Relaxed structures from a DFT study of these cases:
- an O vacancy with added F near the interface of Al2O3 on Si(001)
- an O vacancy near the interface of Al2O3 on Si(001)

They can include metastable forms and reference structures, such as a clean host or a free molecule. Learned potentials proposed many of the starting structures, and made any amorphous part.

A periodic cell (Al54FH4O92Si104, charge +1), relaxed in r2SCAN:
255
Lattice="10.8885 0 0 0 10.8885 0 0.0498 0.3116 31.9149" pbc="T T T"
O 1.448 4.251 0.006
O 4.032 7.094 0.105
Si 0.227 5.291 0.509
Si 5.105 5.926 0.537
Si 6.001 10.418 0.495
Si 8.359 2.571 0.556
Si 7.735 8.758 0.629
Si 10.681 0.426 0.683
Si 2.56 3.194 0.665
Si 3.037 8.25 0.716
Si 6.857 1.329 1.84
Si 1.374 6.955 1.793
Si 6.807 6.973 1.832
Si 1.433 1.548 1.927
Si 9.565 4.16 1.864
Si 9.485 9.687 1.882
Si 4.098 4.337 1.968
Si 4.31 9.674 1.997
Si 5.509 2.838 3.136
Si 8.207 5.588 3.146
Si 2.839 0.158 3.212
Si 0.032 8.309 3.161
Si 8.202 0.131 3.341
Si 0.012 2.849 3.3
Si 2.702 5.655 3.295
Si 5.545 8.265 3.362
Si 6.856 4.217 4.522
Si 9.557 6.954 4.546
Si 1.418 9.675 4.528
Si 4.152 1.537 4.579
Si 1.382 4.242 4.623
Si 9.57 1.498 4.662
Si 4.105 6.954 4.653
Si 6.88 9.637 4.694
Si 0.075 0.125 5.943
Si 2.772 2.874 5.946
Si 0.023 5.61 5.948
Si 5.494 5.56 5.927
Si 5.488 0.157 5.962
Si 8.197 2.892 5.95
Si 2.752 8.339 5.953
Si 8.248 8.28 5.995
Si 1.418 1.498 7.31
Si 6.851 1.521 7.314
Si 4.138 4.224 7.298
Si 9.564 4.243 7.313
Si 6.849 6.92 7.315
Si 1.403 6.966 7.306
Si 4.117 9.684 7.315
Si 9.612 9.666 7.316
Si 8.235 0.153 8.647
Si 2.782 5.594 8.644
Si 2.767 0.141 8.681
Si 0.039 2.863 8.659
Si 5.486 2.879 8.663
Si 8.216 5.587 8.685
Si 0.065 8.322 8.677
Si 5.486 8.308 8.659
Si 4.132 1.513 10.007
Si 9.569 1.505 10.046
Si 1.412 4.237 9.997
Si 6.86 4.217 10.029
Si 4.138 6.935 10.032
Si 9.581 6.978 10.017
Si 6.87 9.682 9.997
Si 1.409 9.669 10.053
Si 5.532 0.185 11.34
Si 2.756 2.857 11.348
Si 0.057 5.614 11.346
Si 0.035 0.136 11.411
Si 8.188 2.857 11.412
Si 5.545 5.598 11.39
Si 2.762 8.282 11.388
Si 8.224 8.336 11.376
Si 4.18 9.684 12.625
Si 1.39 1.525 12.739
Si 4.173 4.181 12.665
Si 9.555 4.289 12.685
Si 6.846 1.491 12.817
Si 1.387 6.928 12.772
Si 6.919 6.969 12.765
Si 9.555 9.669 12.794
Si 10.874 2.95 14.034
Si 2.838 5.516 13.992
Si 5.53 8.383 14.015
Si 2.801 10.978 13.971
Si 5.447 2.866 14.149
Si 8.307 5.635 14.162
Si 10.872 8.268 14.158
Si 8.207 11.025 14.207
Si 4.15 6.99 15.237
Si 1.423 9.682 15.339
Si 1.472 4.185 15.36
Si 6.815 4.35 15.448
Si 4.023 1.432 15.46
Si 9.558 1.642 15.498
Si 6.85 9.586 15.569
Si 9.615 6.928 15.709
Si 0.48 0.585 16.467
F 6.817 1.509 16.48
Si 2.16 2.272 16.576
Si 2.695 8.174 16.586
Si 5.655 5.958 16.668
Si 5.551 0.252 16.816
Si 0.575 5.804 16.769
Si 7.916 2.829 16.853
Si 7.966 8.083 17.036
O 1.615 7.037 17.16
O 6.784 6.959 17.381
O 3.633 8.819 17.731
H 4.882 5.335 17.761
H 0.205 0.255 17.896
O 2.248 2.374 18.233
O 0.509 5.028 18.219
O 5.676 0.504 18.425
O 8.477 8.782 18.391
O 7.627 2.794 18.464
Al 1.156 3.618 19.299
Al 1.797 0.882 19.369
Al 7.186 1.063 19.377
O 1.772 10.02 19.418
O 8.884 0.584 19.456
Al 3.545 8.659 19.467
O 2.57 4.689 19.651
O 0.45 2.022 19.751
O 7.869 5.582 19.784
Al 1.207 6.068 19.761
O 5.274 7.709 19.791
O 5.52 4.676 19.875
Al 8.653 9.656 19.932
O 2.245 7.546 20.005
Al 6.239 6.273 20.054
O 10.689 7.193 20.075
Al 7.248 3.777 20.196
O 6.166 2.062 20.429
Al 0.865 8.776 20.398
O 6.977 10.348 20.421
Al 4.809 0.662 20.492
O 3.124 1.289 20.464
O 4.399 9.832 20.491
Al 9.854 1.577 20.589
O 0.304 4.662 20.582
Al 9.081 6.623 20.621
Al 3.967 4.463 20.658
O 10.213 9.671 20.774
O 8.78 2.948 20.939
Al 5.936 8.967 20.92
O 8.088 8.132 21.032
O 4.196 3.167 21.831
O 6.183 6.504 21.834
O 3.44 5.579 22.017
O 10.542 0.937 22.085
Al 2.975 1.893 22.143
O 6.883 4 22.069
O 1.381 9.193 22.133
Al 10.515 4.639 22.177
O 9.067 5.689 22.151
O 5.067 0.803 22.28
Al 5.807 2.513 22.376
O 1.648 3.131 22.387
Al 10.653 10.029 22.549
O 6.188 9.18 22.713
Al 8.365 3.109 22.832
Al 4.713 6.505 22.782
Al 8.2 8.429 22.857
O 7.377 1.67 22.981
Al 2.258 4.672 23.001
Al 6.682 10.937 23.049
Al 7.222 5.563 23.11
O 0.799 5.676 23.073
O 9.996 8.272 23.135
O 10.109 3.246 23.207
O 3.998 8.006 23.234
O 2.124 0.873 23.278
O 8.359 10.187 23.311
Al 0.513 1.941 23.373
Al 2.431 8.774 23.439
O 5.499 5.574 24.036
Al 10.924 7.035 23.995
O 7.662 7.149 23.95
O 5.341 2.746 24.162
O 8.025 4.335 24.24
Al 4.957 9.198 24.318
O 10.823 10.674 24.291
O 3.021 4.152 24.474
O 1.477 7.859 24.618
O 5.779 10.798 24.644
O 3.194 9.79 24.716
Al 4.765 4.242 24.821
Al 9.186 10.427 24.888
Al 2.007 0.419 25.043
Al 5.008 1.37 25.192
O 0.974 2.116 25.191
O 10.253 6.141 25.352
Al 8.865 5.046 25.583
Al 7.388 7.659 25.648
O 5.689 8.248 25.641
O 3.342 1.547 25.672
O 8.576 8.996 25.74
Al 2.275 3.149 25.855
O 8.558 0.572 26.207
Al 1.983 8.434 26.258
O 7.696 6.062 26.428
O 1.411 10.211 26.467
O 4.487 4.346 26.574
O 1.831 4.904 26.558
O 5.805 1.953 26.661
O 9.858 4.2 26.8
O 3.449 7.426 26.79
Al 0.263 5.723 26.933
Al 3.358 5.694 27.118
Al 7.333 1.33 27.19
O 0.778 7.5 27.209
Al 5.177 8.088 27.429
Al 8.212 9.716 27.393
O 7.218 8.252 27.677
O 2.694 2.867 27.753
Al 4.692 2.851 27.757
Al 0.381 10.825 27.782
Al 9.651 2.954 27.987
O 9.914 9.69 28.008
O 7.938 2.63 28.166
Al 7.587 6.55 28.164
O 7.042 10.853 28.24
O 10.6 1.499 28.332
O 5.628 6.512 28.271
O 4.664 9.417 28.368
O 9.414 6.85 28.517
Al 10.62 8.096 28.519
O 0.492 5.195 28.693
O 4.385 1.333 28.829
Al 1.879 4.165 28.926
O 3.289 5.253 28.895
Al 2.657 1.509 28.971
O 5.581 3.752 29.013
O 1.768 10.9 28.956
Al 5.429 10.735 29.132
O 7.937 5.196 29.29
Al 4.986 5.383 29.447
Al 7.274 3.607 29.541
Al 9.783 5.38 29.621
O 9.871 3.486 29.679
O 1.607 2.657 29.922
O 0.555 8.53 29.92
Al 10.809 2.046 30.189
Al 1.375 9.907 30.399
O 5.699 10.897 30.845
O 0.351 0.393 31.031
O 5.542 5.561 31.048
O 7.524 3.143 31.165
O 10.265 6 31.162
H 8.206 8.697 31.158
H 3.435 2.9 31.498
O 2.616 9.62 31.511
O 9.775 1.976 31.888

A periodic cell (Al54FH4O92Si104, charge +1), relaxed in r2SCAN:
255
Lattice="10.8885 0 0 0 10.8885 0 0.0498 0.3116 31.9149" pbc="T T T"
O 1.404 4.211 0.033
O 3.979 7.057 0.121
Si 0.192 5.267 0.521
Si 5.067 5.9 0.547
Si 5.962 10.391 0.499
Si 8.327 2.555 0.553
Si 7.689 8.724 0.645
Si 10.642 0.413 0.685
Si 2.517 3.158 0.697
Si 2.996 8.215 0.747
Si 6.817 1.306 1.838
Si 1.329 6.924 1.819
Si 9.517 4.14 1.874
Si 6.756 6.945 1.856
Si 9.441 9.665 1.885
Si 1.382 1.516 1.955
Si 4.057 4.309 1.984
Si 4.271 9.646 2.013
Si 2.786 0.118 3.231
Si 5.459 2.8 3.151
Si 8.151 5.553 3.166
Si 10.864 8.277 3.177
Si 8.148 0.1 3.35
Si 10.842 2.82 3.318
Si 2.654 5.619 3.316
Si 5.492 8.234 3.386
Si 6.799 4.178 4.542
Si 1.36 9.638 4.548
Si 4.094 1.498 4.597
Si 1.325 4.207 4.645
Si 9.498 6.92 4.566
Si 9.509 1.465 4.679
Si 4.049 6.922 4.676
Si 6.825 9.607 4.715
Si 5.431 5.518 5.948
Si 0.01 0.085 5.962
Si 5.419 0.113 5.988
Si 2.708 2.83 5.966
Si 8.132 2.85 5.976
Si 10.847 5.57 5.971
Si 8.183 8.239 6.018
Si 2.686 8.299 5.977
Si 1.349 1.456 7.334
Si 6.779 1.477 7.339
Si 4.069 4.182 7.319
Si 9.496 4.202 7.34
Si 1.336 6.927 7.331
Si 6.781 6.875 7.34
Si 9.544 9.625 7.337
Si 4.044 9.637 7.35
Si 2.685 0.096 8.716
Si 8.155 0.098 8.668
Si 5.41 2.833 8.689
Si 10.852 2.813 8.687
Si 2.708 5.546 8.665
Si 8.141 5.537 8.717
Si 5.409 8.249 8.691
Si 10.879 8.277 8.704
Si 4.055 1.468 10.037
Si 1.335 4.195 10.018
Si 9.504 6.934 10.046
Si 6.793 9.623 10.025
Si 9.478 1.452 10.068
Si 6.782 4.162 10.065
Si 4.062 6.868 10.07
Si 1.315 9.629 10.092
Si 5.456 0.129 11.364
Si 2.672 2.815 11.371
Si 8.098 2.787 11.45
Si 5.462 5.52 11.443
Si 10.857 5.558 11.371
Si 2.68 8.231 11.405
Si 8.141 8.277 11.416
Si 10.801 10.972 11.455
Si 4.1 9.628 12.639
Si 1.274 1.498 12.738
Si 4.104 4.083 12.731
Si 9.462 4.226 12.71
Si 1.296 6.886 12.783
Si 6.845 6.898 12.807
Si 6.764 1.412 12.87
Si 9.412 9.633 12.869
Si 2.697 10.958 13.925
Si 2.755 5.474 13.988
Si 5.483 8.357 14.036
Si 10.765 2.895 14.077
Si 5.357 2.721 14.235
Si 8.206 5.529 14.212
Si 10.759 8.214 14.174
Si 8.055 10.964 14.35
Si 4.108 6.936 15.211
Si 1.311 9.682 15.287
Si 1.391 4.165 15.353
Si 3.94 1.234 15.518
Si 6.737 4.19 15.513
Si 9.453 1.598 15.578
Si 9.52 6.864 15.729
Si 6.637 9.542 15.744
Si 0.428 0.574 16.493
Si 2.124 2.26 16.538
Si 2.657 8.211 16.465
Si 5.541 5.828 16.655
Si 0.56 5.837 16.755
Si 7.823 2.7 16.979
F 6.823 1.412 17.075
O 1.615 7.098 17.147
Si 7.83 7.961 17.06
Si 4.809 10.492 17.075
O 6.646 6.813 17.474
O 3.701 9.092 17.551
H 4.652 5.227 17.668
H 0.255 0.188 17.918
O 2.254 2.453 18.192
O 0.54 5.087 18.215
O 8.415 8.593 18.43
O 4.888 0.28 18.524
O 7.874 3.046 18.595
O 9.047 0.464 19.214
Al 1.995 0.976 19.332
Al 1.157 3.63 19.317
O 1.947 10.085 19.411
Al 3.549 8.903 19.465
O 2.565 4.742 19.647
O 7.885 5.708 19.717
Al 1.251 6.13 19.69
O 5.352 7.951 19.679
Al 7.685 1.398 19.811
O 0.572 1.965 19.803
O 5.485 4.888 19.763
Al 8.662 9.672 19.816
Al 6.275 6.485 19.883
O 2.314 7.637 19.871
Al 7.056 3.976 19.993
O 10.755 7.301 20.07
Al 4.907 0.709 20.31
O 6.168 2.196 20.254
O 3.245 1.416 20.45
Al 0.944 8.847 20.371
O 7.026 10.529 20.403
O 0.291 4.713 20.537
Al 9.111 6.733 20.544
Al 10.141 1.097 20.587
Al 3.981 4.574 20.624
O 4.373 9.883 20.707
O 10.303 9.885 20.717
Al 5.962 9.118 20.931
O 8.795 2.251 20.976
O 8.183 8.263 21.015
O 6.246 6.578 21.711
O 4.332 3.325 21.802
O 7.092 4.005 21.873
O 3.48 5.703 21.973
Al 3.216 1.919 22.147
Al 10.568 4.772 22.141
O 9.113 5.785 22.063
O 1.454 9.171 22.114
O 5.131 0.937 22.195
O 10.783 0.877 22.216
Al 5.886 2.608 22.35
O 1.832 3.196 22.332
Al 10.782 10.009 22.647
Al 8.491 3.004 22.695
Al 4.818 6.559 22.72
O 6.296 9.25 22.708
Al 8.236 8.523 22.845
O 10.215 3.292 23.011
Al 2.341 4.755 22.968
Al 7.357 5.594 22.984
O 0.862 5.746 23.041
O 7.364 1.743 23.083
O 10.048 8.311 23.104
Al 6.719 11.008 23.071
O 4.1 8.038 23.244
O 2.289 0.945 23.285
Al 0.713 2.077 23.275
O 8.44 10.275 23.334
Al 2.514 8.77 23.431
O 5.61 5.56 23.915
O 7.715 7.185 23.886
Al 0.086 7.08 23.997
O 5.332 2.8 24.134
O 8.141 4.348 24.112
Al 4.994 9.233 24.344
O 0.072 10.54 24.401
O 3.068 4.26 24.464
O 1.543 7.87 24.607
O 5.769 10.847 24.622
O 3.227 9.794 24.726
Al 4.815 4.314 24.792
Al 9.277 10.428 24.918
Al 2.018 0.432 25.025
O 1.008 2.19 25.108
Al 5.013 1.429 25.174
O 10.287 6.154 25.322
Al 8.903 5.037 25.52
Al 7.436 7.655 25.598
O 5.746 8.265 25.629
O 3.355 1.59 25.682
O 8.611 8.995 25.723
Al 2.314 3.195 25.826
O 8.599 0.571 26.209
Al 2.043 8.466 26.253
O 7.724 6.053 26.372
O 4.523 4.38 26.549
O 1.5 10.241 26.515
O 5.839 1.979 26.636
O 1.851 4.918 26.552
O 9.878 4.2 26.766
O 3.5 7.438 26.77
Al 0.278 5.739 26.925
Al 3.38 5.712 27.106
Al 7.358 1.334 27.174
O 0.825 7.513 27.184
Al 5.23 8.089 27.422
Al 8.24 9.717 27.382
Al 4.717 2.865 27.737
O 7.261 8.246 27.669
O 2.732 2.892 27.752
Al 0.429 10.824 27.805
Al 9.68 2.958 27.966
O 9.947 9.693 27.982
O 7.966 2.632 28.148
Al 7.622 6.537 28.122
O 7.063 10.855 28.223
O 10.635 1.506 28.317
O 5.67 6.51 28.255
O 4.698 9.417 28.349
O 9.464 6.827 28.452
Al 10.651 8.097 28.486
O 0.516 5.19 28.68
O 4.416 1.341 28.808
Al 1.91 4.175 28.913
O 3.314 5.274 28.882
Al 2.689 1.524 28.971
O 5.607 3.764 28.993
O 1.799 10.917 28.997
Al 5.448 10.738 29.123
O 7.965 5.202 29.269
Al 5.012 5.393 29.437
Al 7.3 3.61 29.523
Al 9.808 5.376 29.605
O 9.884 3.485 29.665
O 1.625 2.67 29.911
O 0.563 8.542 29.896
Al 10.827 2.053 30.187
Al 1.371 9.911 30.418
O 5.679 10.875 30.842
O 0.336 0.395 31.034
O 7.516 3.14 31.149
O 5.528 5.56 31.051
O 10.264 5.993 31.154
H 8.154 8.652 31.175
H 3.392 2.846 31.54
O 2.578 9.598 31.554
O 9.75 1.969 31.886

A periodic cell (Al54FH4O92Si104, charge +1), relaxed in r2SCAN:
255
Lattice="10.8885 0 0 0 10.8885 0 0.0498 0.3116 31.9149" pbc="T T T"
O 1.474 4.26 -0.001
O 4.048 7.095 0.099
Si 8.375 2.576 0.55
Si 0.252 5.299 0.511
Si 5.117 5.923 0.53
Si 6.011 10.438 0.489
Si 7.744 8.772 0.629
Si 10.701 0.43 0.687
Si 2.578 3.201 0.678
Si 3.055 8.258 0.701
Si 6.87 1.342 1.842
Si 1.392 6.969 1.794
Si 6.817 6.981 1.829
Si 1.443 1.559 1.94
Si 9.58 4.168 1.86
Si 9.496 9.696 1.885
Si 4.112 4.349 1.979
Si 4.319 9.686 1.99
Si 5.523 2.849 3.146
Si 8.221 5.599 3.147
Si 2.852 0.168 3.22
Si 0.045 8.319 3.165
Si 8.213 0.144 3.346
Si 0.021 2.864 3.309
Si 2.716 5.671 3.302
Si 5.553 8.278 3.361
Si 6.869 4.23 4.53
Si 1.427 9.687 4.537
Si 4.164 1.548 4.591
Si 1.392 4.258 4.633
Si 9.568 6.965 4.553
Si 9.577 1.513 4.671
Si 4.116 6.972 4.662
Si 6.887 9.651 4.7
Si 5.505 5.575 5.934
Si 0.083 0.139 5.951
Si 5.498 0.17 5.98
Si 2.78 2.889 5.956
Si 8.206 2.907 5.965
Si 0.032 5.625 5.963
Si 8.257 8.294 6.003
Si 2.76 8.354 5.967
Si 1.423 1.514 7.321
Si 6.861 1.538 7.336
Si 4.146 4.243 7.31
Si 9.571 4.26 7.331
Si 6.857 6.935 7.325
Si 1.41 6.983 7.325
Si 4.121 9.697 7.336
Si 9.619 9.683 7.326
Si 2.766 0.158 8.699
Si 8.246 0.166 8.669
Si 0.047 2.879 8.675
Si 5.491 2.901 8.682
Si 2.792 5.611 8.663
Si 8.22 5.605 8.703
Si 0.07 8.343 8.695
Si 5.494 8.318 8.675
Si 4.133 1.532 10.022
Si 1.421 4.252 10.013
Si 9.58 7.003 10.035
Si 6.876 9.692 10.016
Si 9.579 1.523 10.071
Si 6.86 4.244 10.056
Si 4.146 6.952 10.059
Si 1.407 9.691 10.082
Si 5.529 0.194 11.349
Si 0.063 5.637 11.348
Si 2.764 2.874 11.372
Si 8.187 2.873 11.428
Si 5.548 5.622 11.434
Si 2.774 8.31 11.412
Si 8.224 8.353 11.411
Si 0.038 0.159 11.456
Si 4.18 4.186 12.701
Si 9.554 4.316 12.681
Si 4.189 9.711 12.666
Si 1.412 1.545 12.782
Si 6.835 1.496 12.824
Si 1.395 6.949 12.773
Si 6.914 7.006 12.821
Si 9.534 9.701 12.838
Si 10.867 2.978 14.029
Si 2.841 5.54 14.003
Si 2.841 11.011 14.042
Si 5.534 8.443 14.091
Si 5.458 2.848 14.182
Si 8.3 5.63 14.177
Si 10.886 8.295 14.153
Si 8.155 0.167 14.262
Si 4.151 7.008 15.261
Si 1.461 4.212 15.355
Si 1.428 9.702 15.36
Si 9.525 1.679 15.481
Si 6.829 4.287 15.462
Si 4.062 1.465 15.577
Si 9.613 6.964 15.674
Si 6.803 9.674 15.711
Si 0.453 0.622 16.424
Si 2.138 2.309 16.593
Si 5.681 5.93 16.639
Si 2.68 8.185 16.611
Si 0.542 5.837 16.734
Si 8.079 2.942 16.928
Si 7.985 8.088 17.035
Si 5.502 0.319 17.091
F 6.847 1.505 17.236
O 1.593 7.049 17.158
O 6.86 6.898 17.3
H 4.912 5.33 17.747
H 0.104 0.328 17.844
O 3.615 8.788 17.786
O 0.438 5.06 18.171
O 2.16 2.386 18.257
O 8.507 8.743 18.405
O 8.255 3.309 18.452
O 5.337 0.375 18.775
Al 1.576 0.876 19.275
Al 0.976 3.654 19.27
O 1.509 10.051 19.268
Al 3.754 8.253 19.43
O 8.715 0.568 19.622
O 5.45 7.619 19.573
Al 6.969 0.771 19.714
O 0.29 2.052 19.684
O 2.418 4.671 19.673
Al 1.143 6.077 19.735
O 5.364 4.723 19.826
O 7.926 5.567 19.875
Al 6.265 6.146 20.02
O 2.262 7.484 19.971
Al 8.654 9.526 19.979
O 10.705 7.251 20.082
Al 7.656 3.752 20.174
O 6.561 2.32 20.325
Al 0.879 8.802 20.352
O 2.841 1.068 20.529
O 0.091 4.762 20.506
O 6.94 10.048 20.471
Al 4.351 11.074 20.48
Al 9.809 1.537 20.65
Al 3.871 4.437 20.598
Al 9.205 6.507 20.726
O 4.266 9.373 20.711
O 10.194 9.657 20.804
O 8.175 8.015 21.114
Al 5.982 8.617 21.056
O 9.063 3.069 21.175
O 4.106 3.029 21.647
O 6.094 6.678 21.762
O 5.279 0.71 21.881
Al 2.679 2.013 22.036
O 3.436 5.527 22.013
O 10.61 0.913 22.074
Al 5.832 2.507 22.1
O 6.93 4.055 22.06
O 1.399 9.229 22.12
O 1.467 3.304 22.203
Al 10.547 4.364 22.174
O 9.111 5.605 22.28
Al 10.641 10.013 22.53
Al 4.682 6.468 22.779
O 6.202 9.111 22.792
O 7.381 1.648 22.892
Al 8.254 8.393 22.895
Al 6.692 10.898 22.913
Al 8.347 3.103 22.974
Al 2.203 4.705 22.985
Al 7.269 5.539 23.128
O 0.747 5.646 23.055
O 10.034 8.297 23.204
O 8.369 10.177 23.239
O 3.983 7.939 23.308
O 2.097 1.041 23.361
Al 2.445 8.771 23.421
O 10.091 3.121 23.485
Al 0.319 1.689 23.652
O 5.312 2.718 23.964
O 5.515 5.538 23.981
Al 0.04 6.991 23.988
O 7.672 7.119 23.969
O 7.964 4.304 24.332
Al 4.995 9.188 24.288
O 10.713 10.819 24.274
O 2.989 4.07 24.399
O 5.781 10.833 24.515
O 1.484 7.866 24.608
O 3.247 9.863 24.608
Al 4.75 4.185 24.71
Al 9.096 10.46 24.852
Al 2.204 0.462 25.107
Al 5.109 1.421 25.105
O 1.027 2.016 25.397
O 10.257 6.14 25.371
Al 8.875 5.041 25.611
O 3.477 1.597 25.716
Al 7.387 7.656 25.66
O 5.702 8.278 25.658
O 8.536 9.027 25.708
Al 2.306 3.167 25.883
O 8.553 0.605 26.184
Al 1.972 8.398 26.262
O 1.48 10.194 26.426
O 4.473 4.332 26.482
O 1.851 4.927 26.501
O 7.714 6.074 26.451
O 5.893 2.027 26.574
O 9.879 4.206 26.825
O 3.46 7.431 26.778
Al 0.282 5.711 26.931
Al 3.378 5.691 27.081
Al 7.362 1.363 27.192
O 0.781 7.49 27.213
Al 5.184 8.098 27.433
Al 8.224 9.732 27.38
Al 4.718 2.853 27.683
O 7.248 8.266 27.691
Al 0.421 10.851 27.725
O 2.718 2.903 27.763
O 9.946 9.706 27.942
Al 9.683 2.96 28.01
O 7.971 2.634 28.193
Al 7.611 6.564 28.181
O 7.051 10.871 28.217
O 10.616 1.496 28.345
O 5.647 6.523 28.262
O 4.679 9.417 28.385
O 9.432 6.862 28.536
Al 10.626 8.117 28.508
O 0.529 5.196 28.689
O 4.423 1.339 28.763
O 3.311 5.271 28.864
O 1.797 10.919 28.924
Al 2.696 1.525 28.956
O 5.594 3.764 28.958
Al 1.911 4.176 28.966
Al 5.45 10.745 29.124
O 7.958 5.202 29.3
Al 5.001 5.388 29.427
Al 7.275 3.619 29.539
Al 9.812 5.387 29.625
O 9.918 3.498 29.695
O 1.647 2.653 29.932
O 0.557 8.566 29.903
Al 10.842 2.045 30.194
Al 1.403 9.928 30.376
O 5.71 10.929 30.836
O 0.39 0.405 31.037
O 5.539 5.547 31.037
O 7.538 3.146 31.158
O 10.3 6.016 31.16
H 8.217 8.711 31.159
H 3.46 2.902 31.518
O 2.646 9.616 31.479
O 9.789 1.973 31.886
